Relaxed crystal structures

Ba2PbSbO6 (Fm-3m), relaxed in r2SCAN:
{"group": "Fm-3m", "cell": {"a": 8.529}, "sites": [["Ba", "8c", 0.25, 0.25, 0.25], ["Pb", "4a", 0, 0, 0], ["Sb", "4b", 0.5, 0.5, 0.5], ["O", "24e", 0.2659, 0, 0]]}

TlBa2TeO6 (Fm-3m), relaxed in r2SCAN:
{"group": "Fm-3m", "cell": {"a": 8.569}, "sites": [["Ba", "8c", 0.25, 0.25, 0.25], ["Tl", "4a", 0, 0, 0], ["Te", "4b", 0.5, 0.5, 0.5], ["O", "24e", 0.2724, 0, 0]]}

TlBa2TeO6 (Fm-3m), relaxed in PBEsol:
{"group": "Fm-3m", "cell": {"a": 8.526}, "sites": [["Ba", "8c", 0.25, 0.25, 0.25], ["Tl", "4a", 0, 0, 0], ["Te", "4b", 0.5, 0.5, 0.5], ["O", "24e", 0.2696, 0, 0]]}

TlBa2TeO6 (R-3), relaxed in r2SCAN:
{"group": "R-3", "cell": {"a": 6.092, "c": 14.702}, "sites": [["Tl", "3a", 0, 0, 0], ["Ba", "6c", 0, 0, 0.2508], ["Te", "3b", 0, 0, 0.5], ["O", "18f", 0.0352, 0.4717, 0.2431]]}

TlBa2PbO6 (Fm-3m), relaxed in PBEsol:
{"group": "Fm-3m", "cell": {"a": 8.555}, "sites": [["Ba", "8c", 0.25, 0.25, 0.25], ["Tl", "4a", 0, 0, 0], ["Pb", "4b", 0.5, 0.5, 0.5], ["O", "24e", 0.2521, 0, 0]]}

TlBa2PbO6 (R-3), relaxed in r2SCAN:
{"group": "R-3", "cell": {"a": 6.112, "c": 14.687}, "sites": [["Tl", "3a", 0, 0, 0], ["Ba", "6c", 0, 0, 0.2499], ["Pb", "3b", 0, 0, 0.5], ["O", "18f", 0.0043, 0.4509, 0.2491]]}

Ba2HgSbO6 (R-3), relaxed in r2SCAN:
{"group": "R-3", "cell": {"a": 5.97, "c": 14.509}, "sites": [["Hg", "3a", 0, 0, 0], ["Ba", "6c", 0, 0, 0.2499], ["Sb", "3b", 0, 0, 0.5], ["O", "18f", 0.0204, 0.4786, 0.2452]]}

TlBa2TeO6 (I4/m), relaxed in r2SCAN:
{"group": "I4/m", "cell": {"a": 6.037, "c": 8.637}, "sites": [["Ba", "4d", 0, 0.5, 0.25], ["Tl", "2a", 0, 0, 0], ["Te", "2b", 0, 0, 0.5], ["O", "4e", 0, 0, 0.2738], ["O", "8h", 0.3145, 0.2351, 0]]}

TlBa2BiO6 (Fm-3m), relaxed in PBEsol:
{"group": "Fm-3m", "cell": {"a": 8.573}, "sites": [["Ba", "8c", 0.25, 0.25, 0.25], ["Tl", "4a", 0, 0, 0], ["Bi", "4b", 0.5, 0.5, 0.5], ["O", "24e", 0.2559, 0, 0]]}

Ba2BiPtO6 (Fm-3m), relaxed in PBEsol:
{"group": "Fm-3m", "cell": {"a": 8.427}, "sites": [["Ba", "8c", 0.25, 0.25, 0.25], ["Pt", "4a", 0, 0, 0], ["Bi", "4b", 0.5, 0.5, 0.5], ["O", "24e", 0.2362, 0, 0]]}

TlBa2PbO6 (R-3), relaxed in PBEsol:
{"group": "R-3", "cell": {"a": 6.116, "c": 14.525}, "sites": [["Tl", "3a", 0, 0, 0], ["Ba", "6c", 0, 0, 0.2497], ["Pb", "3b", 0, 0, 0.5], ["O", "18f", 0.0038, 0.4399, 0.2492]]}
